Relaxed point defects in PNF2 (Cmc21)

Each is one defect in a periodic cell, named by the atoms that it adds and removes. Nearby atoms may have rearranged, and its site needn't be the most stable one. Unless it was free, the lattice is the bulk crystal's, which may come from another functional.

Co in place of one P atom (CoF32N16P15, charge -2, atomic moments summing to 3.7 μB), loosely relaxed in r2SCAN+rVV10:
64
Lattice="8.3723 -5.1432 0 -8.3723 -5.1432 0 0 -5.1432 -9.8142" pbc="T T T"
Co -0.449 -14.691 -9.714
P -0.029 -9.52 -9.733
N -4.386 -7.289 -8.266
N 4.211 -7.25 -8.344
N -0.013 -9.769 -8.204
N -0.06 -4.567 -7.972
F 5.338 -9.478 -7.778
F -2.987 -9.383 -7.759
F 2.997 -9.429 -7.779
F -1.276 -11.926 -7.661
F 1.073 -12.005 -7.631
F -5.29 -9.634 -7.587
F 1.119 -6.875 -7.582
F -1.212 -6.855 -7.481
P -4.23 -8.516 -7.382
P 4.193 -8.505 -7.444
P -0.07 -11.029 -7.307
P -0.025 -5.877 -7.188
N 4.205 -8.28 -5.91
N -0.08 -10.806 -5.776
N -4.143 -8.293 -5.833
N 0.049 -5.778 -5.606
F -3.078 -11.172 -5.4
F 1.187 -8.648 -5.278
F -5.365 -6.103 -5.304
F 2.962 -6.122 -5.337
F -3.033 -6.031 -5.328
F -1.153 -8.566 -5.204
F -1.109 -3.513 -5.173
F 1.227 -3.513 -5.203
P -4.164 -7.024 -4.961
P 4.174 -7.025 -5
P -0.005 -9.554 -4.863
P 0.065 -4.46 -4.802
N 4.218 -7.223 -3.477
N -4.127 -7.218 -3.423
N 0.031 -9.764 -3.344
N 0.1 -4.596 -3.252
F 3.137 -9.451 -2.966
F 7.256 -6.852 -2.957
F -7.142 -6.816 -2.921
F -2.908 -4.251 -2.948
F 3.05 -4.281 -2.921
F -2.996 -9.409 -2.77
F -1.229 -6.726 -2.792
F 1.103 -6.869 -2.655
P -4.186 -8.462 -2.501
P 4.28 -8.47 -2.536
P 0.034 -11.057 -2.447
P -0.029 -5.856 -2.358
N -4.026 -3.109 -1.041
N 4.055 -3.064 -0.987
N 0.032 -0.628 -0.932
N -0.096 -5.616 -0.835
F -1.44 -8.17 -0.453
F 2.886 -5.899 -0.507
F -3.108 -6.002 -0.434
F -5.43 -6.032 -0.303
F 1.177 -3.474 -0.267
F 5.046 -6.15 -0.216
F -1.167 -3.388 -0.231
P -4.24 -6.98 -0.055
F 2.279 -7.947 -0.003
P 3.749 -7.15 -0.036

Co in place of one P atom (CoF32N16P15), loosely relaxed in r2SCAN+rVV10:
64
Lattice="8.3723 -5.1432 0 -8.3723 -5.1432 0 0 -5.1432 -9.8142" pbc="T T T"
P -0.001 -9.647 -9.794
N 0.005 -5.259 -9.384
N 0.001 -9.926 -8.271
N -4.269 -7.306 -8.324
N 4.27 -7.305 -8.324
N 0.006 -4.813 -8.211
F -1.163 -12.151 -7.754
F 1.169 -12.148 -7.751
F -3.149 -9.526 -7.751
F 3.155 -9.529 -7.753
F -5.491 -9.459 -7.656
F 5.496 -9.455 -7.655
F -1.173 -6.952 -7.461
F 1.179 -6.955 -7.457
P 0.001 -11.201 -7.393
P -4.279 -8.532 -7.39
P 4.282 -8.531 -7.39
P 0.003 -6.035 -7.113
N -0.001 -10.977 -5.855
N -4.222 -8.274 -5.86
N 4.222 -8.273 -5.861
N 0.001 -5.593 -5.658
F -1.175 -8.716 -5.586
F 1.18 -8.72 -5.581
F -3.009 -11.18 -5.367
F 3.009 -11.18 -5.369
F -3.023 -6.09 -5.293
F 3.023 -6.089 -5.294
F -7.199 -8.529 -5.188
F 7.198 -8.531 -5.192
P 0 -9.61 -5.124
P -4.228 -7.01 -4.966
P 4.227 -7.009 -4.966
P -0.001 -4.299 -4.79
N -0.004 -9.594 -3.589
N -4.286 -7.203 -3.431
N 4.284 -7.203 -3.431
N -0.003 -4.501 -3.259
F -1.17 -6.75 -2.903
F 1.171 -6.745 -2.905
F -2.865 -4.244 -2.891
F 2.86 -4.242 -2.89
F -3.183 -9.418 -2.839
F 3.178 -9.418 -2.839
P -4.338 -8.449 -2.507
P 4.335 -8.45 -2.507
P -0.001 -5.842 -2.466
P -0.001 -10.329 -2.248
F -7.202 -6.203 -2.17
F 7.206 -6.21 -2.168
N -3.937 -3.066 -0.985
N 3.935 -3.066 -0.986
N -0.001 -5.742 -0.919
F -1.703 -8.589 -0.654
F 1.697 -8.577 -0.663
Co -0.001 -9.052 -0.623
F -3.011 -6.133 -0.449
F 3.014 -6.131 -0.448
F -1.166 -3.54 -0.289
F 1.16 -3.536 -0.292
F -5.327 -5.963 -0.197
F 5.331 -5.966 -0.196
P -4.209 -7.016 -0.031
P 4.21 -7.017 -0.03

Co in place of one P atom (CoF32N16P15, charge +2), loosely relaxed in r2SCAN+rVV10:
64
Lattice="8.3723 -5.1432 0 -8.3723 -5.1432 0 0 -5.1432 -9.8142" pbc="T T T"
F -1.702 -13.089 -9.794
P -4.296 -11.939 -9.771
P 4.289 -11.939 -9.774
N 0.013 -15.005 -9.201
N -0.034 -10.676 -8.521
N -4.277 -7.113 -8.266
N 4.253 -7.113 -8.263
F 1.174 -6.662 -8.057
F -1.181 -6.647 -8.067
P 0.002 -5.718 -7.825
F -5.316 -9.38 -7.66
F 5.279 -9.39 -7.656
F -2.97 -9.249 -7.734
F 2.936 -9.236 -7.718
F 1.041 -12.62 -7.389
P -4.187 -8.368 -7.362
P 4.163 -8.365 -7.357
F -1.296 -12.45 -7.27
P -0.057 -11.544 -7.243
N 0.004 -5.009 -6.505
N 0.064 -10.987 -5.814
N -4.175 -8.129 -5.827
N 4.166 -8.121 -5.823
F -3.145 -11.001 -5.271
F 3.169 -10.998 -5.274
F -1.164 -8.85 -5.219
F 1.186 -8.815 -5.185
F -2.859 -6.028 -5.214
F 2.879 -6.008 -5.197
P 0.009 -4.418 -5.044
F -1.175 -3.455 -4.956
F 1.187 -3.447 -4.964
P 0.021 -9.767 -4.9
P -4.113 -6.888 -4.906
P 4.127 -6.881 -4.901
N 0.016 -5.272 -3.764
N -4.175 -7.125 -3.375
N 4.198 -7.122 -3.37
N 0.002 -10.018 -3.336
F -1.154 -7.408 -3.114
F 1.212 -7.393 -3.102
P 0.023 -6.47 -2.819
F -2.889 -4.128 -2.837
F 2.918 -4.135 -2.84
F -3.124 -9.303 -2.557
F 3.154 -9.311 -2.564
P -4.317 -8.325 -2.407
P 4.339 -8.326 -2.407
P 0.001 -10.815 -2.073
F -7.19 -6.588 -1.801
F 7.211 -6.619 -1.82
N 0.016 -6.355 -1.222
N -3.82 -2.848 -0.908
N 3.838 -2.848 -0.91
N -0.036 -9.812 -0.665
F -1.162 -4.19 -0.539
F 1.152 -4.183 -0.491
F -3.171 -5.856 -0.431
F 3.162 -5.863 -0.439
Co 0.029 -8.103 -0.199
P -0.01 -5.13 -0.181
F 1.778 -8.03 -0.132
F -5.459 -5.776 -0.087
F 5.45 -5.771 -0.085

Co in place of one P atom (CoF32N16P15, charge -4, atomic moments summing to 2 μB), loosely relaxed in r2SCAN+rVV10:
64
Lattice="8.3723 -5.1432 0 -8.3723 -5.1432 0 0 -5.1432 -9.8142" pbc="T T T"
P -0.065 -9.51 -9.745
Co 8.232 -10.099 -9.31
N -4.416 -7.317 -8.315
N 4.352 -7.322 -8.328
N -0.023 -9.705 -8.211
F 2.938 -9.398 -7.8
F -2.903 -9.333 -7.818
F 1.188 -11.872 -7.679
F -5.183 -9.715 -7.681
F 5.24 -9.671 -7.673
F -1.174 -11.899 -7.633
N 0.111 -4.291 -7.62
P -4.202 -8.547 -7.45
P 4.201 -8.549 -7.447
F 1.258 -6.818 -7.387
P 0.005 -10.965 -7.312
F -1.125 -6.848 -7.316
P 0.069 -5.76 -7.132
N -4.141 -8.335 -5.898
N 4.147 -8.324 -5.897
N 0.036 -10.738 -5.789
F -3.008 -11.253 -5.479
N 0.085 -5.801 -5.473
F 3.03 -11.265 -5.438
F -3.017 -6.083 -5.359
F 3.043 -6.065 -5.369
F 1.192 -8.534 -5.287
F -1.154 -8.579 -5.212
F -1.207 -3.556 -5.116
P -4.172 -7.061 -5.03
P 4.197 -7.041 -5.043
F 1.132 -3.421 -5.044
P 0.054 -9.497 -4.854
P 0.007 -4.461 -4.737
N -4.199 -7.24 -3.5
N 4.246 -7.2 -3.511
N 0.124 -9.711 -3.349
F 7.313 -6.79 -3.329
N -0.014 -4.567 -3.164
F -3.048 -9.419 -2.979
F 3.125 -9.409 -3.033
F 3.002 -4.328 -3.037
F -2.927 -4.25 -2.969
F -7.149 -6.76 -2.852
F -1.185 -6.817 -2.7
F 1.148 -6.808 -2.662
P -4.246 -8.498 -2.575
P 4.273 -8.449 -2.575
P -0.062 -11.036 -2.466
P -0.028 -5.856 -2.319
N -4.06 -3.08 -1.086
N 3.989 -3.136 -1.088
N 7.932 -5.848 -1.035
N -0.06 -5.66 -0.783
F -3.061 -5.831 -0.562
F 2.822 -5.879 -0.507
F -1.27 -3.478 -0.276
F 1.081 -3.415 -0.322
F -5.187 -6.245 -0.242
F 4.972 -6.133 -0.246
F -2.31 -7.835 -0.087
P -3.826 -7.149 -0.099
P 3.699 -7.141 -0.078
F 2.245 -7.94 -0.043

Co in place of one P atom (CoF32N16P15, charge -3, atomic moments summing to 2.8 μB), loosely relaxed in r2SCAN+rVV10:
64
Lattice="8.3723 -5.1432 0 -8.3723 -5.1432 0 0 -5.1432 -9.8142" pbc="T T T"
P -0.021 -9.499 -9.764
Co -0.815 -14.682 -9.624
N -4.402 -7.354 -8.267
N 4.394 -7.396 -8.302
N -0.002 -9.712 -8.233
N -0.16 -4.364 -7.895
F -3.018 -9.459 -7.778
F 1.142 -11.92 -7.669
F 2.888 -9.386 -7.743
F 1.171 -6.645 -7.668
F -1.213 -11.855 -7.6
F 5.176 -9.769 -7.63
F -5.326 -9.691 -7.594
F -1.134 -6.797 -7.487
P -4.256 -8.588 -7.395
P 4.189 -8.605 -7.395
P 0.002 -10.954 -7.31
P -0.017 -5.71 -7.216
N 4.174 -8.352 -5.858
N 0.063 -10.706 -5.79
N -4.161 -8.364 -5.845
N 0.109 -5.715 -5.611
F -3.023 -11.262 -5.432
F -5.278 -6.106 -5.381
F 1.202 -8.483 -5.298
F -2.945 -6.155 -5.333
F 3.022 -6.127 -5.335
F -1.139 -8.534 -5.25
F -7.242 -8.52 -5.121
F -1.204 -3.53 -5.149
P -4.137 -7.083 -4.987
P 4.203 -7.07 -4.995
P 0.062 -9.453 -4.875
P 0.021 -4.418 -4.791
N -4.152 -7.258 -3.451
N 4.253 -7.233 -3.465
N 0.11 -9.652 -3.365
F 7.379 -6.787 -3.246
N 0.031 -4.585 -3.238
F -3.023 -9.473 -2.963
F 3.123 -9.441 -2.977
F -2.921 -4.292 -2.95
F 3.016 -4.328 -2.983
F -1.142 -6.813 -2.731
F 1.192 -6.803 -2.699
F -7.096 -6.645 -2.722
P -4.196 -8.531 -2.555
P 4.284 -8.491 -2.535
P -0.038 -10.948 -2.447
P 0.018 -5.854 -2.358
N 4.091 -3.193 -1.05
N 7.958 -5.696 -1.005
N -4.018 -3.132 -1.042
N -0.016 -5.631 -0.83
F -2.919 -6.011 -0.485
F 2.856 -5.937 -0.481
F -1.209 -3.443 -0.294
F 1.137 -3.407 -0.319
F -5.119 -6.235 -0.238
F 5.01 -6.176 -0.193
P -3.849 -7.195 -0.051
F -2.141 -8.043 -0.004
F 2.275 -7.996 -0.024
P 3.732 -7.191 -0.034

Co in place of one P atom (CoF32N16P15, charge -1, atomic moments summing to 4.5 μB), loosely relaxed in r2SCAN+rVV10:
64
Lattice="8.3723 -5.1432 0 -8.3723 -5.1432 0 0 -5.1432 -9.8142" pbc="T T T"
Co 0.059 -14.456 -9.781
P 0.023 -9.542 -9.755
N -4.291 -7.262 -8.332
N 4.194 -7.249 -8.322
N -0.012 -9.773 -8.224
N -0.066 -4.54 -8.031
F -3.026 -9.407 -7.753
F 2.977 -9.425 -7.752
F -1.222 -11.957 -7.675
F -5.361 -9.504 -7.701
F 5.315 -9.473 -7.728
F 1.127 -11.984 -7.638
F -1.243 -6.818 -7.587
F 1.097 -6.827 -7.606
P -4.232 -8.496 -7.407
P 4.167 -8.495 -7.409
P -0.042 -11.029 -7.318
P -0.067 -5.856 -7.231
N -4.212 -8.253 -5.876
N 4.159 -8.263 -5.874
N -0.065 -10.802 -5.787
N -0.058 -5.738 -5.658
F 2.957 -11.225 -5.271
F 1.15 -8.619 -5.25
F 2.932 -6.096 -5.29
F -3.08 -6.031 -5.312
F 5.267 -6.035 -5.309
F -1.193 -8.591 -5.201
F -1.143 -3.455 -5.158
F 1.195 -3.528 -5.224
P -4.219 -7.013 -4.953
P 4.126 -7.02 -4.954
P -0.026 -9.557 -4.865
P 0.007 -4.44 -4.817
N -4.185 -7.247 -3.424
N 4.138 -7.247 -3.424
N 0.003 -9.781 -3.344
N 0.049 -4.606 -3.273
F -7.237 -6.873 -2.893
F -3 -4.286 -2.912
F -3.01 -9.429 -2.813
F 3.042 -9.449 -2.758
F 7.161 -6.804 -2.786
F -1.243 -6.743 -2.762
F 3.027 -4.305 -2.848
F 1.097 -6.876 -2.739
P -4.188 -8.483 -2.49
P 4.22 -8.483 -2.494
P 0.009 -11.04 -2.42
P -0.024 -5.874 -2.383
N -4.013 -3.09 -0.978
N 4.137 -3.094 -0.966
N -0.014 -5.641 -0.854
N 0.089 -0.553 -0.893
F -1.329 -8.295 -0.467
F 3.066 -6.06 -0.472
F -5.354 -6.039 -0.352
F -3.026 -6.044 -0.381
F 1.55 -8.352 -0.277
F 5.385 -6.036 -0.26
F 1.237 -3.495 -0.263
F -1.103 -3.399 -0.293
P -4.188 -7.001 -0.04
P 4.204 -7.011 -0.043

Co in place of one P atom (CoF32N16P15, charge +1, atomic moments summing to 1.1 μB), loosely relaxed in r2SCAN+rVV10:
64
Lattice="8.3723 -5.1432 0 -8.3723 -5.1432 0 0 -5.1432 -9.8142" pbc="T T T"
P -4.227 -12.122 -9.804
P 4.228 -12.119 -9.804
N 0.005 -5.005 -9.469
N 0.001 -10.256 -8.433
N -4.318 -7.295 -8.298
N 4.318 -7.297 -8.297
N 0.003 -4.652 -8.323
F -3.162 -9.497 -7.719
F 3.165 -9.5 -7.718
F -1.164 -12.349 -7.584
F 1.166 -12.348 -7.584
F -5.508 -9.464 -7.624
F 5.51 -9.464 -7.623
F -1.186 -6.803 -7.6
F 1.184 -6.808 -7.598
P 0.001 -11.36 -7.355
P -4.303 -8.518 -7.358
P 4.305 -8.519 -7.357
P 0 -5.947 -7.186
N 0 -10.931 -5.871
N -4.261 -8.253 -5.829
N 4.263 -8.253 -5.829
N 0 -5.477 -5.761
F -1.168 -8.663 -5.653
F 1.174 -8.667 -5.645
F -3.011 -11.118 -5.412
F 3.008 -11.12 -5.408
F -3.027 -6.093 -5.253
F 3.025 -6.096 -5.253
P 0 -9.554 -5.177
P -4.271 -6.973 -4.954
P 4.272 -6.973 -4.955
F -1.172 -3.361 -5.009
F 1.177 -3.362 -5.012
P 0.002 -4.3 -4.727
N -0.007 -9.554 -3.639
N -4.402 -7.143 -3.418
N 4.404 -7.14 -3.419
F -1.176 -6.982 -3.156
F 1.176 -6.987 -3.157
N 0.004 -4.714 -3.241
F 2.879 -4.254 -2.867
F -2.873 -4.249 -2.866
F -3.162 -9.28 -2.814
F 3.167 -9.28 -2.813
P 0.002 -6.139 -2.633
P -4.383 -8.387 -2.489
P 4.388 -8.384 -2.489
P -0.001 -10.079 -2.225
F -7.19 -5.878 -1.943
F 7.193 -5.88 -1.935
N 0.003 -6.252 -1.058
N -3.878 -3 -0.966
N 3.883 -3.004 -0.966
F -1.73 -8.476 -0.589
Co 0.004 -8.532 -0.643
F 1.737 -8.476 -0.591
F -1.168 -4.028 -0.545
F 1.167 -4.024 -0.544
F -3.046 -6.082 -0.433
F 3.046 -6.082 -0.434
F -5.35 -5.92 -0.091
F 5.348 -5.915 -0.089
P 0.001 -4.94 -0.146

Fe in place of one P atom (F32FeN16P15, charge -3, atomic moments summing to 3.8 μB), loosely relaxed in r2SCAN+rVV10:
64
Lattice="8.3723 -5.1432 0 -8.3723 -5.1432 0 0 -5.1432 -9.8142" pbc="T T T"
F 2.302 -13.065 -9.789
Fe -0.639 -14.662 -9.678
P -0.05 -9.566 -9.725
N 4.28 -7.251 -8.385
N -4.317 -7.255 -8.303
N 0.022 -9.798 -8.197
N -0.047 -4.481 -7.866
F 5.285 -9.54 -7.788
F -2.947 -9.369 -7.8
F 2.96 -9.353 -7.784
F 1.121 -12.017 -7.609
F -1.236 -11.942 -7.637
F -5.249 -9.587 -7.619
F 1.205 -6.803 -7.574
P 4.211 -8.491 -7.474
P -4.177 -8.484 -7.42
F -1.113 -6.882 -7.434
P -0.029 -11.049 -7.284
P 0.031 -5.81 -7.17
N -4.074 -8.265 -5.871
N 4.25 -8.249 -5.941
N -0.031 -10.816 -5.761
N 0.129 -5.815 -5.554
F -2.994 -11.166 -5.416
F -5.311 -6.085 -5.359
F 3.048 -6.064 -5.377
F 1.223 -8.654 -5.286
F -2.98 -6.001 -5.334
F -1.117 -8.592 -5.196
F -1.102 -3.569 -5.124
F 1.234 -3.496 -5.137
P -4.112 -7.002 -4.992
P 4.233 -6.997 -5.032
P 0.043 -9.568 -4.835
P 0.098 -4.495 -4.768
N -4.097 -7.201 -3.459
N 4.248 -7.198 -3.508
N 0.094 -9.766 -3.326
N 0.127 -4.627 -3.207
F 7.317 -6.856 -3.093
F 3.234 -9.465 -3.04
F 3.074 -4.279 -3.02
F -7.095 -6.806 -2.898
F -2.825 -4.188 -2.946
F -1.205 -6.774 -2.787
F -2.996 -9.357 -2.709
P 4.324 -8.445 -2.569
F 1.126 -6.907 -2.622
P -4.217 -8.432 -2.524
P 0.042 -11.071 -2.4
P -0.013 -5.897 -2.337
N -4.049 -3.09 -1.075
N 3.866 -3.008 -1.042
N -0.068 -0.701 -0.913
N -0.111 -5.678 -0.81
F -3.181 -5.973 -0.543
F 2.856 -5.874 -0.506
F -1.856 -8.177 -0.328
F 5.018 -6.111 -0.305
F 1.119 -3.498 -0.302
F -5.47 -5.993 -0.211
F -1.229 -3.478 -0.206
P 3.751 -7.121 -0.065
P -4.274 -6.961 -0.084

Fe in place of one P atom (F32FeN16P15, charge -1, atomic moments summing to 3.7 μB), loosely relaxed in r2SCAN+rVV10:
64
Lattice="8.3723 -5.1432 0 -8.3723 -5.1432 0 0 -5.1432 -9.8142" pbc="T T T"
P 0.002 -9.535 -9.8
Fe 0.005 -14.486 -9.721
N 0.001 -9.711 -8.261
N -4.245 -7.271 -8.315
N 4.244 -7.272 -8.315
N 0.001 -4.365 -7.926
F -1.176 -11.915 -7.731
F 1.18 -11.912 -7.725
F -5.312 -9.513 -7.665
F 5.316 -9.511 -7.665
F -2.978 -9.409 -7.732
F 2.982 -9.413 -7.733
F -1.165 -6.711 -7.668
F 1.163 -6.712 -7.666
P 0 -10.984 -7.371
P -4.186 -8.501 -7.385
P 4.187 -8.503 -7.385
P 0 -5.749 -7.255
N -4.166 -8.247 -5.855
N 4.164 -8.249 -5.854
N -0.004 -10.775 -5.839
N -0.002 -5.721 -5.673
F -3.04 -11.19 -5.298
F 3.036 -11.19 -5.296
F -1.175 -8.57 -5.301
F 1.168 -8.57 -5.302
F -2.999 -6.046 -5.275
F 2.995 -6.05 -5.274
F -1.169 -3.481 -5.145
F 1.172 -3.484 -5.147
P -0.003 -9.517 -4.933
P -4.169 -7 -4.941
P 4.167 -7.002 -4.941
P 0 -4.441 -4.805
N -0.004 -9.733 -3.411
N -4.174 -7.227 -3.409
N 4.174 -7.228 -3.409
N 0 -4.648 -3.263
F -7.209 -6.813 -2.932
F 7.201 -6.808 -2.916
F -2.988 -4.279 -2.89
F 2.987 -4.277 -2.888
F -3.051 -9.427 -2.788
F 3.05 -9.429 -2.786
F -1.168 -6.864 -2.728
F 1.171 -6.863 -2.728
P 0.001 -11.001 -2.499
P -4.229 -8.472 -2.488
P 4.229 -8.474 -2.488
P 0.001 -5.915 -2.376
N 0.013 -10.764 -0.984
N -4.037 -3.096 -0.966
N 4.041 -3.096 -0.966
N 0.002 -5.683 -0.842
F -2.985 -6.118 -0.412
F 2.993 -6.115 -0.417
F -1.165 -3.452 -0.366
F 1.169 -3.452 -0.365
F -5.31 -5.998 -0.294
F 5.318 -6.001 -0.294
F -1.596 -8.598 -0.195
F 1.603 -8.588 -0.187
P -4.182 -7.017 -0.029
P 4.186 -7.018 -0.03

Fe in place of one P atom (F32FeN16P15, charge +1, atomic moments summing to 1.8 μB), loosely relaxed in r2SCAN+rVV10:
64
Lattice="8.3723 -5.1432 0 -8.3723 -5.1432 0 0 -5.1432 -9.8142" pbc="T T T"
P 0 -9.558 -9.789
N 0 -9.777 -8.253
N -4.19 -7.224 -8.299
N 4.19 -7.225 -8.299
N -0.002 -4.539 -8.196
F -1.173 -6.799 -7.753
F 1.173 -6.797 -7.752
F -1.169 -11.974 -7.653
F 1.172 -11.972 -7.651
F -5.418 -9.393 -7.708
F -3.072 -9.447 -7.71
F 3.073 -9.448 -7.71
F 5.42 -9.392 -7.706
P -4.22 -8.466 -7.375
P 4.22 -8.467 -7.375
P 0.001 -11.018 -7.33
P -0.001 -5.912 -7.335
N -0.001 -10.771 -5.794
N -4.213 -8.23 -5.843
N 4.211 -8.23 -5.843
N -0.001 -5.597 -5.839
F -3.023 -11.158 -5.253
F 3.022 -11.159 -5.251
F 3.003 -6.051 -5.275
F -3.004 -6.049 -5.275
F -7.202 -8.578 -5.209
F -1.174 -8.579 -5.159
F 1.168 -8.576 -5.161
F 7.2 -8.579 -5.207
P -0.002 -9.538 -4.874
P -4.189 -6.985 -4.925
P 4.188 -6.985 -4.925
P -0.001 -4.37 -4.861
N -4.181 -7.218 -3.391
N 4.183 -7.217 -3.391
N 0.001 -4.666 -3.355
N 0 -9.828 -3.331
F -3.009 -9.421 -2.816
F 3.009 -9.42 -2.815
F -1.169 -6.849 -2.769
F 1.172 -6.848 -2.768
F -3.02 -4.271 -2.807
F 3.02 -4.271 -2.809
F -7.193 -6.896 -2.7
F 7.197 -6.896 -2.689
P 0.004 -11.085 -2.468
P -4.176 -8.466 -2.474
P 4.177 -8.464 -2.474
P 0.001 -5.906 -2.419
N 0 -5.661 -0.892
N -4.199 -3.09 -0.939
N 4.201 -3.093 -0.939
N 0.013 -0.512 -0.866
F -1.404 -8.501 -0.459
F 1.403 -8.486 -0.45
F -3.051 -6.006 -0.365
F 3.056 -6.002 -0.365
F -5.393 -6.069 -0.349
F 5.398 -6.068 -0.346
F -1.169 -3.459 -0.318
F 1.168 -3.458 -0.319
Fe 0.003 -9.367 -0.025
P -4.19 -6.99 -0.017
P 4.193 -6.988 -0.016

Fe in place of one P atom (F32FeN16P15, charge -2, atomic moments summing to 4.6 μB), loosely relaxed in r2SCAN+rVV10:
64
Lattice="8.3723 -5.1432 0 -8.3723 -5.1432 0 0 -5.1432 -9.8142" pbc="T T T"
Fe 0.259 -14.355 -9.745
P -0.038 -9.367 -9.733
N -4.54 -7.409 -8.314
N 4.251 -7.346 -8.341
N -0.073 -9.621 -8.205
N -0.034 -4.426 -7.94
F 5.281 -9.613 -7.751
F -3.006 -9.396 -7.827
F -1.273 -11.82 -7.696
F 1.074 -11.839 -7.703
F 2.95 -9.465 -7.747
F -5.288 -9.764 -7.583
F 1.067 -6.79 -7.573
F -1.262 -6.713 -7.54
P -4.277 -8.608 -7.401
P 4.185 -8.585 -7.425
P -0.09 -10.898 -7.328
P -0.062 -5.749 -7.21
N -4.161 -8.35 -5.87
N 4.207 -8.339 -5.893
N -0.083 -10.716 -5.795
N -0.038 -5.706 -5.609
F 5.287 -6.081 -5.384
F 1.168 -8.556 -5.284
F -5.384 -6.182 -5.296
F 2.954 -6.192 -5.294
F -3.055 -6.104 -5.32
F -7.141 -8.615 -5.239
F -1.173 -8.504 -5.178
F -1.105 -3.389 -5.149
P -4.183 -7.101 -4.965
P 4.178 -7.085 -4.985
P -0.008 -9.482 -4.85
P 0.045 -4.386 -4.818
N 4.242 -7.295 -3.457
N -4.137 -7.324 -3.433
N 0.055 -9.7 -3.343
N 0.113 -4.507 -3.266
F 3.151 -9.55 -3.05
F -7.176 -6.797 -3.036
F 3.117 -4.403 -2.862
F -2.902 -4.311 -2.857
F -2.924 -9.49 -2.843
F -1.292 -6.581 -2.773
F 7.249 -6.712 -2.745
F 1.035 -6.801 -2.615
P -4.11 -8.565 -2.507
P 4.241 -8.559 -2.549
P 0.133 -10.964 -2.39
P -0.065 -5.743 -2.353
N -4.207 -3.236 -1.037
N 4.219 -3.18 -0.983
N -8.018 -5.649 -0.907
N -0.119 -5.457 -0.836
F -1.068 -8.115 -0.573
F 2.734 -6.118 -0.486
F -5.278 -6.128 -0.375
F -2.959 -6.124 -0.38
F 4.965 -6.219 -0.274
F -1.14 -3.198 -0.252
F 1.211 -3.37 -0.239
P 3.746 -7.222 -0.059
P -4.117 -7.087 -0.056
F 1.957 -8.215 -0.012

Fe in place of one P atom (F32FeN16P15, atomic moments summing to 2.8 μB), loosely relaxed in r2SCAN+rVV10:
64
Lattice="8.3723 -5.1432 0 -8.3723 -5.1432 0 0 -5.1432 -9.8142" pbc="T T T"
P 0.001 -9.556 -9.784
N 0.001 -9.771 -8.25
N -4.216 -7.259 -8.318
N 4.216 -7.26 -8.318
N 0.001 -4.453 -8.144
F -1.165 -6.75 -7.753
F 1.167 -6.749 -7.752
F -5.353 -9.47 -7.695
F 5.358 -9.468 -7.693
F -3.01 -9.433 -7.731
F 3.015 -9.437 -7.732
F -1.17 -11.956 -7.636
F 1.173 -11.955 -7.635
P -4.195 -8.495 -7.391
P 4.196 -8.495 -7.391
P 0.001 -5.823 -7.356
P 0.001 -11.001 -7.312
N 4.183 -8.25 -5.86
N -4.183 -8.249 -5.86
N 0 -10.748 -5.782
N -0.001 -5.605 -5.822
F -3.038 -11.181 -5.298
F 3.036 -11.182 -5.296
F -2.995 -6.062 -5.28
F 2.993 -6.064 -5.279
F -7.201 -8.572 -5.187
F -1.171 -8.559 -5.18
F 1.171 -8.559 -5.18
F 7.202 -8.572 -5.187
P 0 -9.515 -4.852
P -4.178 -7.003 -4.943
P 4.177 -7.004 -4.944
P 0 -4.382 -4.861
N -4.191 -7.23 -3.411
N 4.192 -7.23 -3.412
N 0 -9.765 -3.319
N 0 -4.664 -3.343
F -2.97 -4.279 -2.879
F 2.971 -4.28 -2.879
F -3.063 -9.434 -2.797
F 3.065 -9.435 -2.796
F -1.169 -6.852 -2.755
F 1.171 -6.851 -2.755
F -7.206 -6.823 -2.703
F 7.202 -6.821 -2.7
P -4.239 -8.476 -2.491
P 4.24 -8.476 -2.491
P -0.001 -10.998 -2.392
P 0.001 -5.903 -2.414
N -4.048 -3.098 -0.966
N 4.05 -3.099 -0.966
N 0.001 -5.665 -0.882
N 0.003 -0.469 -0.833
F -3.029 -6.091 -0.415
F 3.031 -6.09 -0.416
F -1.593 -8.604 -0.333
F 1.594 -8.601 -0.332
F -5.362 -6.018 -0.309
F 5.364 -6.018 -0.308
F -1.168 -3.463 -0.321
F 1.168 -3.461 -0.321
Fe 0.001 -9.257 -0.017
P -4.211 -7.013 -0.034
P 4.213 -7.012 -0.034

Fe in place of one P atom (F32FeN16P15, charge -4, atomic moments summing to 3.2 μB), loosely relaxed in r2SCAN+rVV10:
64
Lattice="8.3723 -5.1432 0 -8.3723 -5.1432 0 0 -5.1432 -9.8142" pbc="T T T"
Fe -0.524 -14.713 -9.681
P -0.031 -9.603 -9.719
N -4.323 -7.258 -8.288
N 4.018 -7.258 -8.287
N -0.084 -9.851 -8.19
F -3.076 -9.449 -7.828
N -0.053 -4.55 -7.839
F 1.085 -12.05 -7.652
F 2.946 -9.545 -7.686
F 5.274 -9.469 -7.715
F -1.269 -12.031 -7.603
F -5.397 -9.52 -7.599
F 1.046 -6.939 -7.526
P -4.249 -8.501 -7.418
P 4.093 -8.5 -7.431
F -1.266 -6.883 -7.421
P -0.077 -11.108 -7.29
P -0.066 -5.88 -7.142
N -4.105 -8.296 -5.873
N 4.096 -8.314 -5.858
N -0.046 -10.88 -5.764
F -3.083 -11.216 -5.478
N 0.004 -5.877 -5.525
F -5.401 -6.157 -5.365
F -3.075 -5.997 -5.395
F 2.96 -6.039 -5.424
F 1.157 -8.682 -5.312
F -1.179 -8.68 -5.205
F 1.243 -3.614 -5.158
F -1.088 -3.55 -5.134
P -4.163 -7.028 -4.993
P 4.115 -7.005 -5.045
P 0.008 -9.624 -4.848
P 0.053 -4.54 -4.766
N -4.103 -7.19 -3.474
N 4.121 -7.107 -3.506
N 0.09 -9.807 -3.339
N 0.079 -4.649 -3.206
F 7.27 -6.864 -3.059
F -2.848 -4.041 -3.083
F -7.137 -6.88 -2.987
F 3.206 -9.39 -2.916
F 3.034 -4.174 -2.859
F -1.09 -6.88 -2.78
F -3.021 -9.324 -2.686
F 1.232 -6.867 -2.654
P 4.321 -8.348 -2.573
P 0.058 -11.117 -2.417
P -4.201 -8.338 -2.421
P 0.038 -5.929 -2.335
F -3.037 -5.842 -1.178
N 4.478 -8.082 -1.095
N -4.401 -8.005 -0.955
N 0.034 -0.751 -0.926
N -0.002 -5.709 -0.809
F 2.98 -5.784 -0.494
F -1.612 -8.15 -0.357
F -1.187 -3.513 -0.266
F 1.159 -3.529 -0.199
F 2.381 -7.847 -0.081
P 3.845 -7.047 -0.054
F 5.128 -6.032 -0.148
F -5.079 -5.687 -0.135
P -3.923 -6.777 -0.019
